Relaxed surfaces of MnGaCu (Imma)

Miller indices refer to the conventional cell with roughly a = 4.9 Å, b = 5.0 Å, c = 6.8 Å. A slab's termination, or an adsorbate's site, needn't be the most stable one. Unless it was free, the lattice is the bulk crystal's, which may come from another functional.

A (121) slab (24 Cu, 24 Ga and 24 Mn atoms), relaxed in r2SCAN:
72
Lattice="4.85 0 0 -0.2159 16.2761 0 0 0 26.9023" pbc="T T F"
Cu 1.518 3.276 7.523
Ga 1.344 0.955 7.842
Ga 2.658 5.376 7.8
Ga 0.037 13.23 7.939
Ga 3.684 9.434 7.997
Mn 3.641 15.785 8.148
Mn 1.339 7.841 8.164
Cu 0.29 5.227 8.303
Cu 2.555 13.224 8.342
Mn 3.925 2.606 8.507
Mn 1.313 10.737 8.588
Cu 3.767 7.092 9.182
Cu 1.219 15.161 9.18
Mn 1.384 3.349 10.125
Mn 3.702 11.474 10.106
Ga 2.595 0.827 10.196
Ga 3.682 4.86 10.214
Cu 0.219 0.767 10.255
Cu 2.542 8.922 10.322
Ga 0.061 8.968 10.287
Ga 1.144 12.978 10.282
Mn 1.367 6.336 10.573
Mn 3.68 14.425 10.564
Cu 3.854 2.629 11.337
Cu 1.331 10.762 11.413
Mn 3.798 7.066 12.143
Mn 1.265 15.195 12.128
Ga 3.893 0.386 12.332
Ga 0.188 4.51 12.352
Cu 2.629 4.472 12.404
Ga 1.367 8.536 12.403
Ga 2.526 12.631 12.395
Cu 0.107 12.595 12.468
Mn 1.456 1.88 12.634
Mn 3.784 10.024 12.704
Cu 1.415 6.324 13.45
Cu 3.732 14.462 13.45
Mn 3.896 2.623 14.196
Mn 1.373 10.767 14.266
Cu 2.723 0.053 14.433
Ga 0.304 0.017 14.506
Ga 1.463 4.112 14.497
Ga 2.642 8.137 14.549
Cu 0.201 8.175 14.496
Ga 3.788 12.261 14.569
Mn 3.882 5.581 14.757
Mn 1.349 13.728 14.772
Cu 1.499 1.885 15.488
Cu 3.826 10.019 15.563
Mn 1.463 6.311 16.327
Mn 3.784 14.499 16.337
Cu 0.288 3.725 16.578
Ga 2.769 3.68 16.613
Cu 2.611 11.88 16.646
Ga 1.47 15.946 16.619
Ga 3.997 7.787 16.687
Ga 0.235 11.82 16.704
Mn 3.978 1.174 16.795
Mn 1.446 9.298 16.775
Cu 3.913 5.555 17.718
Cu 1.394 13.762 17.721
Mn 1.517 1.91 18.313
Mn 3.754 10.041 18.393
Cu 2.539 7.42 18.597
Cu 0.059 15.7 18.558
Mn 1.491 4.807 18.735
Mn 3.823 13.138 18.752
Ga 3.996 3.214 18.904
Ga 2.577 15.694 18.962
Ga 0.171 7.271 19.101
Ga 1.485 11.693 19.059
Cu 1.311 9.371 19.378

A (112) slab (20 Cu, 20 Ga and 20 Mn atoms), relaxed in r2SCAN with the first 24 atoms held:
60
Lattice="8.5232 0 0 2.892 8.0384 0 0 0 25.195" pbc="T T F"
Mn 4.261 1.282 10.768
Ga 7.101 1.79 10.776
Mn 1.419 2.298 10.783
Cu 5.694 3.799 10.776
Mn 9.968 5.301 10.768
Ga 4.286 5.809 10.776
Mn 7.127 6.317 10.783
Cu 2.878 7.818 10.776
Ga 3.561 3.763 11.988
Cu 7.822 3.763 11.988
Cu 5.007 7.782 11.988
Ga 9.268 7.782 11.988
Mn 8.517 1.208 13.192
Ga 2.835 1.716 13.2
Mn 5.676 2.224 13.207
Cu 1.427 3.726 13.2
Mn 5.702 5.228 13.192
Ga 8.543 5.736 13.2
Mn 2.861 6.244 13.207
Cu 7.135 7.745 13.2
Cu 3.556 3.689 14.412
Ga 7.818 3.689 14.412
Ga 5.002 7.709 14.412
Cu 9.264 7.709 14.412
Ga 6.676 0.231 7.226
Ga 3.86 4.251 7.226
Cu 7.531 3.58 7.307
Cu 4.716 7.599 7.307
Ga 2.835 1.882 7.877
Ga 8.543 5.901 7.877
Cu 1.449 3.883 8.227
Cu 7.156 7.902 8.227
Mn 8.611 1.399 8.449
Mn 5.795 5.418 8.449
Mn 5.576 2.313 8.463
Mn 2.761 6.332 8.463
Cu 3.493 3.714 9.603
Ga 7.916 3.957 9.59
Cu 9.201 7.733 9.603
Ga 5.1 7.976 9.59
Ga 7.072 1.627 15.549
Ga 4.256 5.646 15.549
Mn 4.25 1.15 15.568
Mn 1.435 2.176 15.564
Cu 5.676 3.655 15.566
Mn 9.958 5.169 15.568
Mn 7.142 6.195 15.564
Cu 2.86 7.674 15.566
Cu 7.732 3.556 16.934
Cu 4.917 7.575 16.934
Ga 3.689 3.655 17.12
Ga 9.397 7.674 17.12
Mn 8.623 1.196 17.777
Mn 5.645 2.06 17.8
Mn 5.807 5.215 17.777
Mn 2.83 6.079 17.8
Cu 1.427 3.581 17.858
Cu 7.134 7.6 17.858
Ga 2.786 1.494 18.086
Ga 8.494 5.514 18.086

A (211) slab (24 Cu, 24 Ga and 24 Mn atoms), relaxed in r2SCAN:
72
Lattice="8.5428 0 0 -3.0264 9.3363 0 0 0 26.7729" pbc="T T F"
Ga 1.339 0.619 7.163
Ga 0.515 9.192 8.032
Mn 5.846 1.792 8.092
Ga 1.891 4.517 8.073
Mn 4.202 6.502 8.096
Cu 2.895 2.173 8.178
Cu 4.965 9.194 8.197
Cu 6.788 4.552 8.259
Cu 1.322 6.787 8.255
Mn -1.456 7.349 8.547
Mn 0.107 2.57 8.584
Ga 4.362 3.973 8.801
Ga 2.765 8.612 8.994
Mn 0.051 5.194 10.009
Mn 1.556 0.535 10.081
Cu 2.307 3.343 10.248
Cu 5.679 5.629 10.194
Cu 7.214 0.953 10.281
Ga 6.414 3.311 10.302
Cu 0.709 8.026 10.254
Ga 4.915 7.991 10.317
Mn 4.376 1.357 10.515
Mn 2.868 6.024 10.535
Ga 0.11 2.69 11.318
Ga -1.407 7.316 11.31
Mn 4.373 3.969 12.042
Mn 2.849 8.628 12.057
Ga 2.298 2.043 12.311
Ga 0.783 6.709 12.311
Cu 5.048 6.663 12.345
Cu 6.562 2.026 12.364
Cu 1.548 4.371 12.355
Cu 0.005 9.034 12.377
Mn 0.186 0.132 12.629
Mn -1.332 4.79 12.609
Ga 4.455 1.408 13.386
Ga 2.937 6.095 13.389
Mn -1.336 7.371 14.146
Mn 0.182 2.713 14.166
Cu 2.344 0.84 14.429
Cu 5.845 3.132 14.42
Cu 0.83 5.477 14.41
Cu 4.361 7.805 14.397
Ga 6.61 0.794 14.463
Ga 5.094 5.46 14.463
Mn 3.02 3.534 14.732
Mn 1.518 8.211 14.717
Ga 0.256 0.187 15.464
Ga -1.261 4.813 15.456
Mn 4.525 1.479 16.239
Mn 3.017 6.146 16.259
Ga 0.979 4.192 16.473
Cu 5.085 4.16 16.527
Cu 0.179 6.55 16.494
Ga -0.548 8.849 16.457
Cu 3.657 8.813 16.52
Cu 1.714 1.874 16.58
Mn 5.837 6.968 16.694
Mn 7.342 2.309 16.765
Ga 1.601 8.227 17.78
Ga 3.031 3.53 17.973
Mn 0.306 0.154 18.227
Mn -1.257 4.933 18.19
Cu 6.07 0.716 18.52
Cu 0.605 2.95 18.515
Cu 4.497 5.33 18.596
Cu -0.599 7.646 18.577
Mn 3.19 1.001 18.679
Ga 5.502 2.986 18.701
Mn 1.546 5.711 18.682
Ga 3.852 7.648 18.743
Ga 6.054 6.884 19.611

A (011) slab (12 Cu, 12 Ga and 12 Mn atoms), relaxed in r2SCAN with the first 12 atoms held:
36
Lattice="4.85 0 0 0.0163 8.5231 0 0 0 24.8313" pbc="T T F"
Ga 0.182 0.038 11.157
Cu 2.607 0.038 11.157
Cu 1.399 2.169 11.157
Cu 0.19 4.299 11.157
Ga 2.615 4.299 11.157
Cu 3.832 6.43 11.157
Mn 3.877 2.181 12.658
Mn 1.46 6.443 12.658
Ga 1.457 0.761 13.166
Ga 3.89 5.022 13.166
Mn 1.47 3.602 13.674
Mn 3.903 7.863 13.674
Ga 0.166 2.884 6.806
Ga 2.599 7.145 6.806
Cu 3.829 0.793 7.251
Cu 2.651 2.891 7.283
Cu 1.413 5.055 7.251
Cu 0.234 7.152 7.283
Mn 1.378 0.773 8.636
Mn 3.811 5.035 8.636
Ga 1.253 3.523 9.117
Ga 3.686 7.785 9.117
Mn 3.788 2.17 9.676
Mn 1.371 6.432 9.676
Cu 0.291 1.485 15.174
Ga 2.756 1.49 15.213
Cu 3.937 3.595 15.17
Cu 2.724 5.746 15.174
Ga 0.339 5.752 15.213
Cu 1.52 7.856 15.17
Mn 1.515 3.577 16.61
Mn 3.948 7.838 16.61
Mn 1.495 0.742 17.471
Ga 3.981 2.203 17.468
Mn 3.928 5.003 17.471
Ga 1.564 6.464 17.468

A (112) slab (20 Cu, 20 Ga and 20 Mn atoms), relaxed in r2SCAN:
60
Lattice="8.5232 0 0 2.892 8.0384 0 0 0 26.3995" pbc="T T F"
Ga 8.123 4.198 7.253
Cu 3.28 3.777 7.372
Ga 4.334 6.047 8.046
Ga 7.15 1.98 8.175
Cu 5.712 3.963 8.248
Mn 4.25 1.543 8.45
Mn 1.355 2.377 8.443
Mn 10.039 5.445 8.478
Mn 7.087 6.295 8.51
Cu 2.885 7.957 8.499
Ga 9.128 7.914 9.213
Cu 5.118 7.938 9.368
Cu 7.747 3.847 9.69
Ga 3.69 4.066 9.66
Ga 2.815 1.871 10.735
Mn 8.507 1.372 10.769
Mn 5.7 2.361 10.78
Cu 1.447 3.888 10.77
Mn 5.734 5.414 10.784
Ga 8.588 5.916 10.794
Mn 2.894 6.411 10.787
Cu 7.159 7.912 10.767
Cu 9.33 7.917 11.876
Cu 3.551 3.793 12.02
Ga 7.847 3.869 12.03
Ga 5.006 7.856 11.957
Mn 4.254 1.259 13.18
Ga 7.1 1.788 13.208
Mn 1.413 2.27 13.211
Cu 5.694 3.799 13.2
Mn 9.976 5.329 13.19
Ga 4.289 5.81 13.193
Mn 7.134 6.339 13.221
Cu 2.879 7.819 13.2
Ga 3.541 3.729 14.37
Cu 7.837 3.805 14.38
Ga 9.275 7.78 14.444
Cu 4.95 7.72 14.525
Mn 8.494 1.187 15.614
Ga 2.801 1.683 15.607
Mn 5.655 2.184 15.617
Cu 1.418 3.71 15.631
Mn 5.689 5.238 15.62
Mn 2.881 6.227 15.632
Cu 7.122 7.725 15.633
Ga 8.574 5.727 15.665
Ga 7.699 3.532 16.74
Cu 3.642 3.751 16.711
Cu 9.163 7.698 17.033
Ga 5.152 7.723 17.188
Mn 4.302 1.303 17.891
Mn 1.349 2.153 17.923
Cu 2.872 7.68 17.902
Mn 10.033 5.221 17.958
Mn 7.139 6.055 17.951
Cu 5.676 3.636 18.153
Ga 4.238 5.619 18.227
Ga 7.055 1.552 18.355
Cu 8.109 3.821 19.029
Ga 3.266 3.4 19.147

A (121) slab (12 Cu, 12 Ga and 12 Mn atoms), relaxed in r2SCAN with the first 12 atoms held:
36
Lattice="4.85 0 0 2.3171 8.1381 0 0 0 26.11" pbc="T T F"
Cu 3.832 2.617 11.347
Mn 3.787 7.053 12.14
Ga 3.89 0.401 12.399
Cu 2.624 4.47 12.399
Ga 5.049 4.47 12.399
Mn 1.46 1.888 12.659
Cu 6.265 6.324 13.451
Mn 3.903 2.621 14.243
Ga 0.315 0.039 14.503
Cu 2.74 0.039 14.503
Ga 1.473 4.108 14.503
Mn 3.893 5.594 14.763
Cu 1.51 3.242 7.507
Ga 2.683 5.296 7.799
Ga 1.346 0.952 7.879
Mn 6.176 7.71 8.176
Cu 5.155 5.165 8.329
Mn 3.917 2.589 8.527
Cu 3.767 7.029 9.207
Mn 1.378 3.331 10.139
Ga 2.589 0.816 10.245
Ga 3.692 4.832 10.236
Cu 0.217 0.754 10.301
Mn 6.214 6.309 10.598
Cu 1.511 1.887 15.528
Mn 6.317 6.347 16.334
Ga 2.771 3.7 16.635
Cu 5.147 3.737 16.593
Ga 3.974 7.804 16.646
Mn 3.978 1.168 16.848
Cu 3.933 5.581 17.717
Mn 1.522 1.922 18.342
Cu 2.595 7.491 18.586
Mn 1.503 4.874 18.743
Ga 4.008 3.27 18.922
Ga 5.117 7.453 18.952

A (211) slab (24 Cu, 24 Ga and 24 Mn atoms), relaxed in r2SCAN with the first 24 atoms held:
72
Lattice="8.5428 0 0 -3.0264 9.3363 0 0 0 25.9959" pbc="T T F"
Ga 4.314 3.899 11.304
Ga 2.8 8.568 11.304
Mn 1.552 0.525 12.081
Mn 0.039 5.193 12.081
Cu 7.241 0.945 12.345
Cu 2.213 3.279 12.345
Ga 6.485 3.279 12.345
Cu 5.728 5.613 12.345
Cu 0.7 7.947 12.345
Ga 4.971 7.947 12.345
Mn 4.387 1.365 12.609
Mn 2.874 6.033 12.609
Ga 0.113 2.658 13.386
Ga -1.4 7.326 13.386
Mn 4.381 3.952 14.163
Mn 2.868 8.62 14.163
Ga 2.284 2.038 14.428
Cu 6.555 2.038 14.428
Cu 1.527 4.372 14.428
Ga 0.77 6.706 14.428
Cu 5.042 6.706 14.428
Cu 0.014 9.04 14.428
Mn 0.186 0.124 14.692
Mn -1.327 4.792 14.692
Ga 5.54 1.872 7.141
Ga 4.027 6.54 7.141
Ga 7.74 1.087 8.04
Ga 6.226 5.755 8.04
Mn 1.439 3.033 8.091
Mn -0.074 7.701 8.091
Cu 3.666 1.1 8.184
Cu 7.104 3.388 8.187
Cu 2.153 5.768 8.184
Cu 5.591 8.057 8.187
Mn 4.276 3.882 8.509
Mn 2.763 8.55 8.509
Ga 1.465 0.506 9.002
Ga -0.048 5.174 9.002
Mn 5.762 1.76 10.051
Mn 4.249 6.428 10.051
Cu 2.859 2.197 10.245
Cu 6.452 4.559 10.249
Cu 1.346 6.865 10.245
Cu 4.939 9.227 10.249
Ga 2.106 4.564 10.294
Ga 0.593 9.232 10.294
Mn 0.029 2.606 10.533
Mn -1.485 7.274 10.533
Ga 4.457 1.407 15.463
Ga 2.944 6.075 15.463
Mn 0.189 2.736 16.257
Mn -1.324 7.404 16.257
Cu 2.264 0.735 16.501
Ga 6.71 0.764 16.472
Cu 5.914 3.128 16.524
Cu 0.751 5.403 16.501
Ga 5.196 5.432 16.472
Cu 4.401 7.796 16.524
Mn 3.009 3.541 16.754
Mn 1.496 8.209 16.754
Ga 0.231 0.102 17.975
Ga -1.282 4.77 17.975
Mn 4.473 1.478 18.175
Mn 2.96 6.146 18.175
Cu 1.713 1.946 18.522
Cu 4.866 4.176 18.513
Cu 0.2 6.614 18.522
Cu 3.352 8.844 18.513
Mn 7.291 2.245 18.687
Ga 1.165 4.229 18.696
Mn 5.777 6.913 18.687
Ga -0.348 8.897 18.696

A (321) slab (16 Cu, 16 Ga and 16 Mn atoms), relaxed in r2SCAN with the first 19 atoms held:
48
Lattice="4.85 0 0 2.0686 12.7582 0 0 0 24.5107" pbc="T T F"
Mn 3.539 5.87 10.157
Cu 1.167 4.457 10.661
Mn 3.645 3.043 11.166
Cu 0.074 0.437 11.332
Ga 2.499 0.437 11.332
Ga 1.109 6.816 11.332
Mn 3.423 10.589 11.499
Cu 5.901 9.175 12.003
Mn 3.528 7.762 12.508
Ga 2.383 5.156 12.674
Cu 4.808 5.156 12.674
Ga 5.843 11.535 12.674
Mn 1.238 2.549 12.841
Cu 3.716 1.136 13.345
Mn 3.412 12.481 13.849
Ga 3.658 3.495 14.016
Ga 2.267 9.875 14.016
Cu 4.692 9.875 14.016
Mn 5.972 7.268 14.183
Ga 2.131 11.98 7.099
Mn 1.387 1.493 7.418
Ga 3.434 5.529 7.4
Cu 4.675 11.905 7.406
Mn 5.851 9.158 7.636
Cu 3.478 7.744 7.964
Ga 4.896 3.702 8.266
Ga 3.373 10.123 8.372
Mn 1.097 6.323 8.534
Cu 2.499 3.672 8.666
Mn 3.718 1.09 8.908
Cu 3.345 12.401 9.379
Mn 5.843 11.092 9.819
Ga 1.186 2.146 10.035
Cu 2.252 8.515 9.975
Ga 4.646 8.528 10.004
Cu 3.603 5.988 14.643
Mn 1.168 4.559 14.98
Cu 2.409 1.899 15.346
Mn 5.828 12.088 15.482
Ga 3.507 8.249 15.617
Cu 3.458 10.625 16.044
Ga 4.871 2.113 16.051
Mn 5.892 9.208 16.377
Ga 1.386 0.09 16.579
Mn 3.362 4.161 16.619
Cu 2.189 6.457 16.635
Ga 4.712 6.471 17
Cu 0.923 4.278 17.377

A (123) slab (16 Cu, 16 Ga and 16 Mn atoms), relaxed in r2SCAN with the first 18 atoms held:
48
Lattice="4.85 0 0 -2.2845 10.7479 0 0 0 26.8173" pbc="T T F"
Ga 0.182 2.288 11.122
Cu 2.607 2.288 11.122
Ga -0.96 7.661 11.122
Mn -0.973 4.837 11.713
Cu 3.816 0.311 11.919
Mn 1.47 6.534 12.124
Ga 1.457 3.709 12.715
Ga 0.315 9.083 12.715
Cu 2.74 9.083 12.715
Mn 1.444 0.884 13.306
Cu -0.902 7.106 13.512
Mn 3.887 2.581 13.717
Cu 0.307 5.13 14.308
Ga 2.732 5.13 14.308
Ga 1.589 10.504 14.308
Mn 1.576 7.679 14.899
Cu 1.515 3.154 15.104
Mn -0.831 9.376 15.31
Cu 3.748 1.709 7.384
Ga 0.157 10.243 7.569
Mn 1.46 7.867 7.667
Ga 1.24 4.602 7.794
Cu 2.642 10.251 7.978
Mn 1.341 2.034 8.583
Cu -0.938 8.334 8.749
Mn 3.82 3.722 9.051
Ga 2.731 6.167 9.272
Cu 0.292 6.293 9.517
Ga 3.669 0.78 9.555
Mn 1.493 8.85 10.165
Cu 1.439 4.31 10.343
Mn -0.957 10.512 10.536
Ga 0.298 1.208 15.884
Cu 2.722 1.191 15.877
Ga -0.788 6.625 15.925
Mn 3.988 3.71 16.471
Cu 1.595 9.907 16.646
Mn 1.58 5.341 16.835
Cu 2.747 7.95 17.496
Ga 1.642 2.493 17.648
Ga 0.304 8.103 17.839
Mn -0.777 10.508 17.951
Cu -0.844 5.947 18.254
Mn 4.008 1.463 18.358
Cu 0.407 4.016 18.933
Ga 1.824 9.673 19.17
Ga 2.883 4.023 19.261
Mn 1.599 6.349 19.333

A (013) slab (24 Cu, 24 Ga and 24 Mn atoms), relaxed in r2SCAN:
72
Lattice="8.5428 0 0 -2.7443 9.4063 0 0 0 26.6799" pbc="T T F"
Ga 1.419 2.864 7.135
Ga 3.544 3.57 8.043
Ga 1.888 8.215 8.007
Mn 5.805 1.688 8.101
Mn 4.43 6.386 8.089
Cu 0.075 1.255 8.231
Cu -0.529 3.567 8.269
Cu -1.171 6.028 8.295
Cu -1.855 8.269 8.308
Mn 2.894 0.86 8.515
Mn 1.552 5.483 8.508
Ga 4.341 8.889 8.818
Ga 5.799 4.245 8.915
Mn 0.172 7.651 10.004
Mn 1.571 2.958 10.076
Cu 5.088 0.14 10.196
Cu 4.416 2.538 10.217
Cu 3.751 4.859 10.214
Cu 3.013 7.238 10.176
Ga 0.698 0.169 10.289
Ga -0.605 4.819 10.301
Mn 7.256 2.099 10.503
Mn 5.908 6.8 10.488
Ga 2.979 0.8 11.273
Ga 1.631 5.502 11.282
Mn 5.883 4.225 12.028
Mn 4.5 8.923 12.02
Cu 0.913 1.444 12.349
Ga 5.18 1.435 12.265
Cu -0.462 6.149 12.331
Ga 3.813 6.173 12.25
Cu -1.161 8.492 12.32
Cu 0.23 3.793 12.355
Mn 1.683 8.073 12.548
Mn 3.072 3.371 12.557
Ga 7.335 2.085 13.336
Ga 5.972 6.781 13.343
Mn 3.081 0.793 14.131
Mn 1.692 5.495 14.123
Cu 5.227 2.717 14.348
Cu 4.534 5.074 14.324
Cu 3.852 7.422 14.331
Cu 5.924 0.374 14.359
Ga 0.95 2.694 14.43
Ga -0.416 7.432 14.414
Mn -1.118 4.641 14.652
Mn -2.481 9.349 14.66
Ga 3.134 3.364 15.397
Ga 1.785 8.066 15.407
Mn 7.399 2.066 16.192
Mn 6.05 6.768 16.177
Ga 5.369 4.047 16.378
Ga 4.066 8.699 16.391
Cu 1.751 1.628 16.503
Cu 1.014 4.008 16.466
Cu 0.347 6.329 16.461
Cu -0.324 8.726 16.483
Mn 3.193 5.909 16.604
Mn 4.593 1.215 16.676
Ga -1.035 4.621 17.764
Ga -2.321 9.383 17.862
Mn 3.211 3.384 18.172
Mn 1.869 8.007 18.164
Cu 6.62 0.598 18.373
Cu 5.935 2.839 18.384
Cu 5.293 5.299 18.411
Cu 4.689 7.612 18.448
Mn 0.336 2.481 18.59
Ga 1.22 5.298 18.637
Mn -1.041 7.178 18.578
Ga 2.876 0.653 18.672
Ga 3.345 6.003 19.545

A (103) slab (24 Cu, 24 Ga and 24 Mn atoms), relaxed in r2SCAN:
72
Lattice="8.5232 0 0 -2.9013 9.5129 0 0 0 26.5692" pbc="T T F"
Cu 4.991 0.22 7.406
Ga 2.759 0.88 7.971
Ga 0.561 7.966 7.96
Cu 7.097 0.859 8.144
Ga 2.199 3.325 8.11
Mn -0.692 3.662 8.066
Ga 1.432 5.604 8.114
Mn -2.198 8.502 8.067
Cu 5.467 5.462 8.163
Mn 4.989 2.733 8.495
Mn 3.443 7.665 8.505
Cu 0.723 1.549 9.126
Cu -0.799 6.264 9.051
Mn 3.498 4.978 9.933
Mn 4.967 0.227 10.016
Ga 5.576 6.904 10.137
Cu 2.852 2.133 10.191
Ga 7.116 2.16 10.235
Ga 6.364 4.554 10.225
Cu 1.333 6.973 10.176
Ga 4.923 9.33 10.247
Mn 0.712 4.117 10.485
Mn -0.74 8.887 10.462
Cu 4.97 2.817 11.268
Cu 3.501 7.582 11.265
Mn 0.734 1.529 12
Mn -0.745 6.282 11.956
Ga 2.828 3.47 12.249
Ga 2.081 5.842 12.229
Cu 5.672 8.192 12.231
Ga 3.559 1.101 12.287
Cu 7.105 3.464 12.274
Ga 1.379 8.223 12.283
Mn 6.404 0.665 12.536
Mn 4.944 5.409 12.512
Cu 0.702 4.116 13.287
Cu -0.748 8.872 13.287
Mn 3.524 7.568 14.039
Mn 4.984 2.823 14.063
Ga 0.026 0.009 14.291
Cu 4.256 0.04 14.343
Ga -0.677 2.39 14.346
Ga -1.423 4.763 14.325
Cu 2.823 4.768 14.301
Ga -2.155 7.131 14.288
Mn 2.15 1.95 14.618
Mn 0.67 6.703 14.575
Cu 6.427 0.65 15.309
Cu 4.957 5.415 15.307
Mn 0.693 4.115 16.09
Mn -0.756 8.858 16.112
Ga 2.812 6.073 16.34
Ga 2.104 8.416 16.328
Cu 0.072 1.26 16.399
Ga 4.352 1.328 16.437
Ga 3.564 3.678 16.35
Cu -1.448 6.1 16.383
Mn 6.43 3.254 16.641
Mn 4.961 8.006 16.559
Cu 0.681 6.683 17.448
Cu 2.203 1.968 17.523
Mn 6.485 0.568 18.07
Mn 4.939 5.5 18.08
Cu 4.461 2.769 18.412
Cu 2.831 7.373 18.43
Ga -0.028 2.628 18.46
Mn 2.096 4.571 18.508
Ga -0.794 4.908 18.465
Mn 0.701 9.243 18.508
Ga 0.843 0.266 18.615
Ga -1.355 7.352 18.604
Cu 4.936 8.013 19.168

A (110) slab (12 Cu, 12 Ga and 12 Mn atoms), relaxed in r2SCAN:
36
Lattice="4.85 0 0 -0.2322 9.8118 0 0 0 24.7491" pbc="T T F"
Ga 1.768 2.258 7.287
Cu 0.515 7.031 7.713
Mn 0.995 4.561 8.163
Ga 3.179 6.046 8.236
Mn 1.176 9.588 8.238
Ga 3.834 1.119 8.481
Cu 3.469 3.521 8.879
Cu 3.61 8.404 8.886
Mn 1.177 2.376 9.888
Mn 1.264 7.358 9.981
Ga 4.691 5.025 10.507
Cu 2.33 4.953 10.551
Ga -0.147 9.791 10.635
Cu 2.337 9.799 10.624
Mn 3.616 2.424 11.481
Mn 3.59 7.336 11.569
Ga 1.145 3.673 12.293
Cu 1.28 1.219 12.376
Cu 1.164 6.125 12.376
Ga 1.183 8.576 12.46
Mn 3.588 4.914 13.184
Mn 3.795 0.014 13.272
Cu -0.009 2.451 14.129
Ga 2.476 2.458 14.118
Ga 2.488 7.225 14.245
Cu -0.002 7.296 14.202
Mn 1.065 4.892 14.772
Mn 1.384 0.063 14.864
Cu 3.568 3.846 15.866
Cu 3.709 8.729 15.874
Ga 3.575 1.319 16.274
Mn 1.152 2.662 16.514
Ga 4 6.204 16.517
Mn 1.334 7.689 16.59
Cu 1.814 5.219 17.039
Ga 0.793 0.18 17.465
